Relaxed structures from a DFT study of these cases:
- Sn on In's site near the interface of amorphous Al2O3 on amorphous In3GaZn2O8
- Sn on In's site with added H near the interface of amorphous Al2O3 on amorphous In3GaZn2O8

They can include metastable forms and reference structures, such as a clean host or a free molecule. Learned potentials proposed many of the starting structures, and made any amorphous part.

A periodic cell (Al52Ga10In29O158SnZn20, net moment 1 μB), relaxed in HSE06:
270
Lattice="11 0 0 0 11 0 0 0 26.1985" pbc="T T T"
O 7.544 9.475 0.229
O 0.334 10.064 0.191
In 8.243 3.536 0.386
In 2.586 3.752 0.647
O 5.531 7.186 0.59
Zn 6.941 0.236 0.794
Zn 3.605 0.343 0.763
O 9.249 5.179 1.004
Ga 5.74 5.305 1.031
O 5.996 3.2 1.122
In 3.465 7.47 1.086
O 1.313 7.715 1.125
In 9.388 9.096 1.064
O 3.871 5.225 1.405
In 0.109 6.009 1.404
Zn 0.057 2.421 1.601
O 9.185 2.269 1.697
O 3.269 9.674 1.733
O 3.298 2.037 1.911
Zn 1.332 9.717 1.943
O 1.052 3.98 2.26
O 5.859 0.14 2.413
O 9.459 7.498 2.389
O 0.862 0.8 2.561
O 8.858 10.509 2.56
O 6.534 5.668 2.732
Zn 8.473 5.733 2.705
In 5.361 2.138 2.759
O 3.911 7.264 3.141
Zn 4.118 5.17 3.413
Ga 10.325 0.096 3.49
Ga 2.344 1.54 3.472
Zn 8.872 2.713 3.53
O 0.563 6.498 3.596
O 0.244 9.445 3.625
In 4.252 9.437 3.574
O 7.16 1.967 3.946
O 9.436 4.499 4.01
Ga 10.201 7.735 4.097
In 7.251 10.707 4.135
O 4.723 3.501 4.174
O 6.133 8.936 4.178
O 3.501 0.33 4.284
In 0.64 4.431 4.303
Zn 2.307 7.094 4.279
O 10.034 1.483 4.611
In 6.425 6.904 4.557
O 2.656 5.262 4.824
O 1.762 2.574 4.888
O 8.536 7.141 4.984
O 2.923 8.688 5.223
Zn 1.173 9.496 5.378
In 6.293 2.884 5.612
O 8.799 10.186 5.591
O 6.846 4.993 5.672
O 10.828 8.102 5.886
Zn 4.307 0.502 6.032
O 6.326 0.508 5.979
In 8.946 4.985 6.043
In 3.095 3.881 6.219
O 5.172 6.941 6.248
O 0.088 4.854 6.281
In 9.136 1.061 6.477
Zn 1.146 1.594 6.533
O 4.493 2.382 6.613
O 8.091 2.954 6.767
In 8.861 8.41 6.803
O 1.162 10.653 6.875
Zn 0.349 6.571 7.06
In 3.856 8.213 7.098
Zn 5.849 5.474 7.3
O 10.582 2.011 7.516
O 9.316 6.426 7.639
O 4.331 10.252 7.592
O 2.096 2.838 7.771
O 1.753 7.748 7.884
O 7.173 8.791 7.958
In 6.438 10.786 7.975
O 4.148 4.708 8.063
Ga 0.889 9.46 8.214
O 8.341 0.58 8.414
In 3.982 2.521 8.694
O 10.147 9.143 8.811
In 7.768 2.776 8.863
O 5.934 1.7 8.964
O 6.774 4.866 8.961
In 0.336 3.026 9.113
Zn 8.625 5.589 9.247
O 4.383 7.948 9.192
O 9.411 3.848 9.743
Zn 2.175 7.531 9.844
In 6.531 8.082 9.787
O 1.799 9.639 9.826
In 3.925 10.064 9.759
O 3.269 1.019 9.943
In 4.764 5.25 10.007
In 9.257 0.097 10.198
O 6.009 10.067 10.318
O 10.859 1.335 10.376
O 1.731 3.831 10.425
O 8.435 7.176 10.444
Ga 10.081 8.065 10.36
Zn 1.522 0.463 10.643
O 4.536 3.301 10.71
O 0.457 6.919 10.682
O 7.939 1.699 10.921
Zn 5.921 1.806 10.966
O 3.168 6.399 11.121
O 5.895 6.525 11.254
O 9.814 9.52 11.549
Ga 2.908 2.882 11.584
In 9.202 2.948 11.937
In 1.312 5.357 11.909
O 3.643 9.369 11.941
Zn 7.845 6.399 12.215
O 2.103 1.37 12.298
Sn 4.427 7.492 12.295
Zn 5.598 10.313 12.398
O 10.789 3.994 12.541
O 5.34 1.149 12.661
O 7.929 4.546 12.71
O 2.854 4.199 12.857
O 6.043 8.526 12.876
Ga 9.907 8.979 13.329
O 10.049 1.399 13.356
O 8.606 7.657 13.521
Ga 0.87 1.452 13.625
In 2.442 9.436 13.652
O 0.606 8.377 13.778
O 0.825 5.687 14.047
O 3.433 7.473 13.969
Ga 5.944 1.77 14.265
O 5.582 3.664 14.255
Al 7.311 4.114 14.292
Al 10.98 4.191 14.27
Zn 3.795 4.317 14.441
O 7.714 2.371 14.479
In 7.111 8.65 14.647
O 1.388 10.954 14.565
O 6.441 10.63 14.719
O 1.007 2.867 14.786
O 9.423 9.935 14.857
Al 0.706 7.091 15.004
In 9.181 1.083 15.263
O 9.585 4.395 15.34
O 7.273 5.568 15.398
O 3.077 9.34 15.684
O 4.063 5.756 15.905
O 10.159 7.247 15.891
Al 3.659 7.606 15.864
O 5.638 7.665 15.943
O 5.285 1.539 16.037
Al 8.948 5.932 16.019
O 1.938 6.877 16.208
O 3.053 3.52 16.302
Al 9.757 8.968 16.341
Al 1.864 10.507 16.271
Al 6.219 0.074 16.405
Al 5.764 5.844 16.43
Al 1.266 2.628 16.57
O 8.06 8.497 16.641
O 10.44 2.048 16.733
Al 2.405 5.192 16.713
O 7.911 0.386 16.86
O 2.111 1.123 16.877
O 0.312 9.706 16.922
Al 4.569 2.858 16.997
O 0.713 4.338 17.039
Al 9.8 3.641 17.274
O 5.731 4.186 17.27
O 5.509 9.82 17.405
Al 6.532 8.256 17.514
O 8.89 5.217 17.64
O 8.061 2.912 17.787
O 3.858 7.745 17.862
O 6.612 6.421 17.977
Al 7.272 4.457 18.137
O 2.607 10.243 18.197
Al 7.944 1.279 18.374
Al 4.096 9.393 18.357
O 4.199 2.05 18.493
O 2.568 5.319 18.461
Al 2.551 1.128 18.719
Al 0.843 9.636 18.663
O 1.452 2.591 18.753
Al 2.704 6.976 18.96
O 6.471 0.644 19.146
O 10.23 3.532 19.122
Al 1.098 4.395 19.057
O 1.329 8.024 19.163
O 6.809 8.552 19.262
O 10.152 9.128 19.255
O 9.34 0.93 19.391
O 0.054 5.796 19.433
O 0.807 0.237 19.519
Al 10.896 1.889 19.487
Al 7.206 6.823 19.711
O 7.479 4.766 19.883
Al 9.439 5.07 19.887
Al 10.655 7.47 19.901
Al 5.07 1.569 19.985
O 8.921 6.839 20.019
O 4.521 9.385 20.137
Al 6.367 10.018 20.289
Al 9.474 10.385 20.254
O 3.335 0.893 20.412
O 3.426 6.812 20.554
O 1.828 4.338 20.886
O 5.921 6.421 20.885
O 5.904 2.861 20.977
O 7.964 10.242 21.053
O 0.452 1.933 21.23
Al 6.125 4.662 21.326
Al 4.819 7.795 21.305
Al 0.955 0.223 21.434
O 5.563 0.395 21.372
O 2.058 9.842 21.53
Al 3.777 10.493 21.483
O 9.825 4.666 21.585
Al 2.927 5.52 21.635
O 0.129 7.467 21.613
O 10.412 10.439 21.716
O 6.154 8.829 21.957
Al 1.353 3.126 22.071
O 4.343 4.598 22.207
Al 6.505 1.703 22.309
Al 1.677 8.181 22.378
Al 0.083 5.783 22.486
O 3.604 8.311 22.576
Al 7.538 9.615 22.644
O 8.161 2.324 22.683
O 7.166 4.877 22.829
O 1.859 6.329 22.782
O 2.736 2.446 23.005
Al 8.819 4.148 22.956
O 0.602 4.069 23.311
O 3.961 10.945 23.279
O 1.002 0.443 23.408
O 8.958 8.932 23.448
Al 10.435 10.027 23.41
O 6.999 0.11 23.542
Al 4.126 3.417 23.509
O 5.565 2.4 23.681
O 9.77 5.911 23.717
O 0.721 8.83 23.846
Al 2.629 0.883 23.865
O 4.979 6.466 24.056
Al 6.521 5.786 24.224
Al 4.108 7.927 24.205
Al 8.559 1.563 24.253
Al 5.39 10.823 24.329
Al 9.212 7.405 24.386
O 9.82 0.345 24.544
O 9.333 3.383 24.587
O 7.518 7.145 24.815
O 5.347 9.121 24.801
Al 0.07 3.833 24.951
Al 0.518 0.598 25.344
O 3.995 3.394 25.291
O 2.781 8.05 25.336
O 2.334 0.613 25.537
O 7.451 1.806 25.63
Al 5.671 2.583 25.579
O 6.579 4.649 25.578
Al 0.981 8.413 25.608
O 5.176 0.769 25.817
O 0.435 2.315 25.84
O 10.225 7.784 25.768
Al 6.508 8.229 25.802
O 1.016 4.925 25.96

A periodic cell (Al52Ga10HIn29O158SnZn20, charge +2), relaxed in r2SCAN:
271
Lattice="11 0 0 0 11 0 0 0 26.1985" pbc="T T T"
O 0.321 10.072 0.216
O 7.519 9.473 0.257
In 8.249 3.515 0.385
In 2.544 3.76 0.639
O 5.551 7.148 0.629
Zn 6.905 0.227 0.837
Zn 3.573 0.364 0.768
O 9.2 5.197 1.017
Ga 5.726 5.262 1.057
In 3.474 7.455 1.089
In 9.375 9.12 1.087
O 5.969 3.196 1.176
O 1.319 7.736 1.179
O 3.847 5.22 1.426
In 0.064 6.046 1.403
Zn 0.04 2.465 1.616
O 9.176 2.262 1.739
O 3.255 9.691 1.72
O 3.29 2.052 1.93
Zn 1.322 9.722 1.957
O 1.026 4.012 2.285
O 9.386 7.522 2.442
O 5.822 0.119 2.476
O 0.851 0.813 2.546
O 8.81 10.548 2.571
Zn 8.426 5.749 2.707
In 5.319 2.147 2.825
O 6.494 5.632 2.798
O 3.951 7.281 3.158
Zn 4.126 5.215 3.418
Ga 10.297 0.153 3.456
Ga 2.32 1.549 3.469
Zn 8.833 2.775 3.544
In 4.304 9.508 3.514
O 0.513 6.534 3.628
O 0.19 9.476 3.63
O 7.141 1.989 3.987
O 9.402 4.548 4.036
Ga 10.156 7.773 4.139
Zn 2.267 7.146 4.168
In 7.252 10.71 4.171
O 3.506 0.377 4.307
O 4.686 3.555 4.254
In 0.616 4.461 4.325
O 6.125 8.936 4.26
O 10.039 1.54 4.596
In 6.4 6.903 4.6
O 2.639 5.348 4.841
O 1.754 2.595 4.884
O 8.522 7.17 5.079
O 2.886 8.741 5.115
Zn 1.138 9.558 5.338
O 8.812 10.201 5.614
In 6.305 2.887 5.683
O 6.807 5.024 5.755
O 10.85 8.15 5.94
O 6.266 0.483 5.985
Zn 4.264 0.481 6.085
In 3.167 3.875 6.109
In 8.932 5.057 6.074
O 0.072 4.851 6.331
O 5.248 7.034 6.406
In 9.19 1.101 6.461
Zn 1.241 1.583 6.523
O 4.484 2.363 6.636
O 8.171 3.001 6.762
In 3.783 8.271 6.941
In 8.865 8.461 6.883
O 1.402 10.638 6.874
Zn 0.378 6.59 7.043
Zn 5.87 5.513 7.413
O 10.711 1.776 7.618
O 2.124 2.926 7.703
O 9.376 6.493 7.704
O 4.32 10.16 7.691
O 1.868 7.764 7.901
In 6.441 10.832 7.991
O 4.208 4.777 8.187
O 7.296 8.891 8.193
Ga 0.991 9.501 8.223
O 8.363 0.623 8.352
In 3.982 2.63 8.724
O 5.959 1.809 8.826
O 10.239 9.201 8.834
In 7.806 2.814 8.869
O 6.861 4.885 9.039
In 0.424 3.046 9.063
Zn 8.685 5.623 9.28
O 9.513 3.87 9.677
Zn 2.104 7.48 9.86
O 1.863 9.612 9.874
In 3.986 10.112 9.892
O 3.243 1.081 9.966
O 4.774 8.003 9.977
In 9.35 0.092 10.071
In 4.933 5.197 10.158
In 6.804 8.499 10.193
O 6.066 10.501 10.262
O 1.886 3.703 10.395
Ga 10.108 8.046 10.358
O 10.877 1.395 10.459
O 8.438 7.179 10.515
O 0.412 6.824 10.608
Zn 1.511 0.448 10.672
O 8.013 1.661 10.839
O 4.682 3.207 10.752
Zn 6.017 1.557 10.853
O 3.115 6.385 11.08
O 9.779 9.51 11.513
Ga 3.048 2.694 11.568
In 9.369 2.868 11.795
O 5.818 6.053 11.844
In 1.45 5.251 11.85
O 3.73 9.566 12.048
Sn 4.485 7.56 12.106
Zn 7.809 6.255 12.22
O 2.138 1.25 12.353
O 10.912 3.961 12.464
O 6.26 8.616 12.476
O 8.049 4.393 12.605
O 5.338 1.273 12.674
O 2.981 4.061 12.817
Zn 5.495 10.396 12.773
H 5.603 4.165 13.074
Ga 9.904 8.939 13.289
O 10.032 1.399 13.352
O 8.656 7.543 13.485
Ga 0.861 1.415 13.634
In 2.429 9.462 13.646
O 0.618 8.328 13.671
O 3.558 7.559 13.876
O 5.669 3.897 14.012
O 0.994 5.622 14.036
Ga 5.953 1.985 14.2
Al 0.023 4.19 14.189
Al 7.77 4.174 14.317
Zn 3.657 4.438 14.46
In 7.115 8.497 14.533
O 7.695 2.416 14.607
O 6.32 10.43 14.637
O 1.282 10.908 14.599
O 0.985 2.848 14.773
O 9.391 9.882 14.815
Al 0.748 7.067 14.924
O 9.492 4.516 15.026
In 9.182 1.036 15.254
O 7.292 5.629 15.326
O 3.077 9.354 15.671
O 10.228 7.236 15.84
Al 3.679 7.623 15.803
O 5.245 1.574 15.895
O 4.061 5.758 15.859
O 5.643 7.661 15.886
Al 8.96 5.997 15.982
O 1.958 6.903 16.159
Al 6.134 0.042 16.279
O 3.022 3.54 16.285
Al 9.77 8.932 16.312
Al 1.844 10.493 16.288
Al 5.779 5.833 16.361
Al 1.232 2.624 16.558
O 8.089 8.374 16.592
O 10.398 2.054 16.712
Al 2.337 5.209 16.706
O 7.82 0.354 16.784
O 2.093 1.125 16.866
O 0.285 9.703 16.932
Al 4.53 2.843 16.97
O 0.64 4.331 17.005
O 5.749 4.145 17.143
Al 9.775 3.571 17.418
O 5.491 9.816 17.359
O 8.876 5.144 17.524
Al 6.539 8.25 17.475
O 8.037 2.859 17.828
O 3.872 7.73 17.84
O 6.597 6.386 17.937
Al 7.252 4.431 18.104
O 2.594 10.223 18.181
Al 7.902 1.201 18.348
Al 4.097 9.382 18.347
O 2.534 5.312 18.446
O 4.202 2.018 18.457
Al 2.529 1.108 18.718
O 1.42 2.582 18.746
Al 0.828 9.608 18.675
Al 2.721 6.969 18.954
Al 1.105 4.379 19.114
O 6.448 0.589 19.157
O 10.194 3.492 19.195
O 1.323 7.989 19.152
O 6.81 8.541 19.227
O 10.145 9.094 19.272
O 9.324 0.867 19.353
O 0.81 0.218 19.53
Al 10.877 1.844 19.522
O 0.02 5.752 19.453
Al 7.19 6.806 19.685
O 7.475 4.746 19.855
Al 10.649 7.439 19.914
Al 5.061 1.542 19.977
Al 9.412 5.044 19.972
O 8.902 6.815 20.023
O 4.514 9.363 20.134
Al 6.358 9.988 20.297
Al 9.451 10.343 20.269
O 3.335 0.877 20.398
O 3.418 6.786 20.555
O 1.831 4.308 20.892
O 5.91 6.4 20.865
O 5.889 2.843 20.964
O 7.947 10.215 21.077
O 0.435 1.91 21.251
Al 6.1 4.647 21.325
Al 4.806 7.77 21.31
O 5.547 0.371 21.391
Al 0.938 0.197 21.462
O 2.052 9.825 21.541
Al 3.771 10.479 21.494
Al 2.921 5.503 21.65
O 0.123 7.438 21.627
O 9.799 4.647 21.652
O 10.394 10.412 21.731
O 6.145 8.795 21.966
Al 1.353 3.098 22.09
O 4.339 4.581 22.212
Al 6.468 1.689 22.305
Al 1.67 8.161 22.397
Al 0.083 5.767 22.545
O 3.599 8.287 22.584
O 8.136 2.268 22.689
Al 7.529 9.574 22.67
O 7.151 4.846 22.83
O 1.864 6.311 22.805
O 2.742 2.412 23.001
Al 8.768 4.045 22.964
O 0.621 4.051 23.329
O 3.952 10.915 23.307
O 0.983 0.423 23.427
Al 10.425 10.005 23.433
Al 4.114 3.403 23.522
O 8.953 8.902 23.486
O 7.005 0.081 23.589
O 5.556 2.384 23.697
O 9.834 5.899 23.816
Al 2.616 0.861 23.881
O 0.71 8.807 23.871
O 4.97 6.434 24.082
Al 6.517 5.752 24.239
Al 4.101 7.9 24.214
Al 8.474 1.454 24.264
Al 9.219 7.382 24.441
Al 5.378 10.796 24.369
O 9.799 0.317 24.575
O 9.3 3.361 24.597
O 7.519 7.105 24.85
O 5.342 9.088 24.826
Al 0.025 3.873 24.954
O 3.976 3.387 25.307
Al 0.488 0.62 25.37
O 2.773 8.035 25.351
O 2.305 0.635 25.56
Al 5.656 2.589 25.607
O 6.552 4.588 25.58
Al 0.981 8.412 25.635
O 7.426 1.776 25.676
O 10.226 7.767 25.838
Al 6.51 8.201 25.829
O 5.157 0.76 25.852
O 0.413 2.349 25.862
O 0.982 4.963 25.971

A periodic cell (Al52Ga10HIn29O158SnZn20, charge +2), relaxed in r2SCAN:
271
Lattice="11 0 0 0 11 0 0 0 26.1985" pbc="T T T"
O 0.33 10.07 0.211
O 7.533 9.476 0.253
In 8.238 3.517 0.399
In 2.55 3.749 0.636
O 5.542 7.155 0.621
Zn 6.923 0.236 0.809
Zn 3.595 0.339 0.772
O 9.223 5.182 1.009
Ga 5.727 5.268 1.043
In 3.47 7.453 1.099
In 9.393 9.119 1.075
O 5.978 3.197 1.156
O 1.321 7.735 1.168
O 3.85 5.216 1.421
In 0.083 6.04 1.408
Zn 0.046 2.443 1.615
O 9.182 2.238 1.713
O 3.271 9.674 1.736
O 3.294 2.041 1.914
Zn 1.336 9.718 1.95
O 1.04 3.988 2.277
O 5.838 0.113 2.441
O 9.433 7.502 2.409
O 0.857 0.801 2.549
O 8.844 10.529 2.573
Zn 8.448 5.741 2.7
In 5.326 2.13 2.789
O 6.517 5.625 2.763
O 3.954 7.263 3.169
Zn 4.11 5.183 3.41
Ga 10.322 0.121 3.482
Ga 2.328 1.546 3.456
Zn 8.867 2.747 3.523
O 0.559 6.523 3.625
O 0.228 9.454 3.623
In 4.293 9.469 3.552
O 7.161 1.982 3.934
O 9.431 4.521 4.013
Ga 10.189 7.752 4.109
In 7.263 10.707 4.128
O 4.685 3.52 4.226
O 6.146 8.937 4.239
O 3.515 0.364 4.278
In 0.632 4.447 4.315
Zn 2.309 7.127 4.256
In 6.391 6.892 4.549
O 10.049 1.519 4.607
O 2.642 5.3 4.83
O 1.76 2.578 4.881
O 8.529 7.136 5.012
O 2.945 8.712 5.209
Zn 1.187 9.506 5.334
In 6.319 2.88 5.62
O 8.819 10.182 5.58
O 6.837 4.992 5.689
O 10.842 8.122 5.906
Zn 4.291 0.511 6.025
O 6.322 0.513 5.963
In 8.943 5.03 6.042
In 3.157 3.851 6.127
O 0.081 4.829 6.329
O 5.177 6.94 6.284
In 9.156 1.063 6.456
Zn 1.169 1.578 6.497
O 4.527 2.371 6.637
O 8.142 2.967 6.761
In 8.857 8.422 6.804
O 1.26 10.648 6.838
Zn 0.378 6.57 7.039
In 3.855 8.236 7.086
Zn 5.852 5.471 7.312
O 10.642 1.837 7.597
O 4.308 10.292 7.606
O 2.115 2.853 7.71
O 9.344 6.464 7.66
O 1.766 7.763 7.877
O 7.16 8.792 7.971
In 6.422 10.791 7.955
O 4.162 4.721 8.093
Ga 0.902 9.477 8.169
O 8.327 0.567 8.368
In 3.981 2.577 8.698
In 7.778 2.774 8.842
O 10.156 9.193 8.806
O 5.927 1.707 8.938
O 6.803 4.877 8.966
In 0.396 3.057 9.051
Zn 8.652 5.598 9.236
O 4.364 7.988 9.213
O 9.457 3.858 9.671
Zn 2.224 7.543 9.816
In 6.534 8.11 9.809
O 1.784 9.698 9.801
In 3.9 10.125 9.758
O 3.25 1.117 10.026
In 4.806 5.243 10.026
In 9.316 0.068 10.099
Ga 10.119 8.053 10.333
O 5.993 10.114 10.305
O 10.828 1.419 10.446
O 1.855 3.771 10.376
O 8.452 7.192 10.424
O 0.503 6.91 10.623
Zn 1.465 0.469 10.657
O 4.654 3.304 10.769
O 7.966 1.657 10.856
Zn 5.989 1.772 10.926
O 3.2 6.397 11.115
O 5.921 6.553 11.26
Ga 2.984 2.742 11.548
O 9.837 9.521 11.509
In 9.317 2.896 11.785
In 1.42 5.316 11.85
O 3.632 9.4 11.912
Zn 7.89 6.347 12.171
O 2.099 1.282 12.336
Sn 4.432 7.523 12.299
O 10.859 4.007 12.419
Zn 5.549 10.35 12.353
O 7.903 4.462 12.533
O 5.327 1.188 12.634
O 2.952 4.104 12.813
O 6.04 8.595 12.854
H 5.466 3.794 13.029
O 10.006 1.419 13.341
Ga 9.895 8.964 13.287
O 8.592 7.632 13.471
Ga 0.828 1.435 13.623
In 2.413 9.493 13.628
O 0.601 8.366 13.703
O 3.402 7.5 13.949
O 5.606 3.72 13.989
O 0.926 5.654 14.013
Al 10.972 4.209 14.149
Al 7.624 4.149 14.249
Ga 6.011 1.655 14.261
Zn 3.66 4.328 14.492
O 7.684 2.391 14.551
In 7.115 8.68 14.626
O 1.289 10.942 14.592
O 0.961 2.884 14.745
O 6.433 10.699 14.729
O 9.373 9.904 14.821
O 9.412 4.519 14.916
Al 0.718 7.086 14.935
In 9.156 1.053 15.263
O 7.213 5.604 15.292
O 3.056 9.367 15.66
O 10.162 7.241 15.814
O 4.032 5.758 15.863
Al 8.915 5.958 15.893
Al 3.636 7.629 15.853
O 5.611 7.689 15.914
O 5.254 1.59 16.004
O 1.909 6.905 16.189
O 3.004 3.539 16.288
Al 9.751 8.945 16.321
Al 1.833 10.512 16.289
Al 6.178 0.11 16.447
Al 5.747 5.859 16.369
Al 1.201 2.641 16.532
O 8.049 8.467 16.614
O 10.379 2.084 16.698
Al 2.314 5.215 16.709
O 7.887 0.374 16.878
O 2.054 1.145 16.877
O 0.275 9.707 16.929
Al 4.521 2.873 17.007
O 0.622 4.34 16.995
O 5.724 4.181 17.177
Al 9.763 3.587 17.434
O 5.473 9.819 17.389
O 8.858 5.152 17.46
Al 6.513 8.255 17.498
O 3.835 7.744 17.849
O 8.027 2.888 17.855
O 6.601 6.406 17.939
Al 7.246 4.465 18.098
O 2.579 10.244 18.178
Al 7.917 1.248 18.413
O 2.52 5.317 18.45
Al 4.072 9.393 18.366
O 4.165 2.059 18.494
Al 2.507 1.132 18.733
Al 0.815 9.63 18.678
O 1.404 2.603 18.775
Al 2.694 6.973 18.966
O 6.424 0.615 19.138
Al 1.095 4.393 19.131
O 10.185 3.517 19.204
O 1.311 8.012 19.162
O 6.794 8.546 19.245
O 10.135 9.117 19.278
O 9.324 0.911 19.418
O 0.011 5.773 19.448
O 0.8 0.237 19.541
Al 10.876 1.872 19.557
Al 7.188 6.815 19.698
O 7.483 4.775 19.851
Al 10.642 7.459 19.921
Al 5.042 1.562 19.993
Al 9.41 5.064 19.99
O 8.9 6.835 20.036
O 4.5 9.37 20.142
Al 6.346 9.996 20.306
Al 9.452 10.363 20.286
O 3.318 0.882 20.414
O 3.407 6.796 20.559
O 1.818 4.328 20.908
O 5.901 6.406 20.868
O 5.899 2.852 20.968
O 7.939 10.23 21.074
O 0.434 1.923 21.277
Al 6.099 4.654 21.33
Al 4.801 7.777 21.315
O 5.545 0.383 21.384
Al 0.939 0.209 21.481
O 2.043 9.828 21.542
Al 3.761 10.482 21.502
O 0.122 7.443 21.633
O 9.812 4.653 21.655
Al 2.919 5.516 21.662
O 10.393 10.423 21.746
O 6.142 8.805 21.963
Al 1.354 3.113 22.108
O 4.337 4.587 22.208
Al 6.484 1.691 22.312
Al 1.668 8.172 22.401
Al 0.085 5.775 22.552
O 3.598 8.301 22.587
O 8.146 2.291 22.692
Al 7.526 9.585 22.669
O 7.155 4.863 22.828
O 1.864 6.324 22.818
O 2.745 2.425 23.01
Al 8.781 4.084 22.982
O 0.622 4.067 23.344
O 3.954 10.924 23.304
O 0.996 0.434 23.434
Al 10.418 10.007 23.444
Al 4.12 3.413 23.522
O 8.947 8.907 23.483
O 6.998 0.092 23.572
O 5.561 2.396 23.691
O 9.801 5.893 23.8
Al 2.628 0.874 23.891
O 0.712 8.817 23.87
O 4.966 6.439 24.066
Al 6.513 5.765 24.236
Al 4.103 7.908 24.217
Al 8.514 1.501 24.268
Al 9.209 7.384 24.436
Al 5.382 10.8 24.361
O 9.808 0.327 24.579
O 9.312 3.358 24.605
O 7.512 7.115 24.85
O 5.347 9.095 24.823
Al 0.036 3.868 24.971
O 3.982 3.393 25.303
Al 0.505 0.616 25.37
O 2.778 8.042 25.351
O 2.322 0.625 25.567
Al 5.66 2.589 25.595
O 6.557 4.601 25.572
Al 0.987 8.41 25.63
O 7.432 1.783 25.661
O 5.162 0.765 25.84
O 10.231 7.768 25.817
Al 6.51 8.211 25.834
O 0.438 2.346 25.861
O 0.994 4.966 25.972
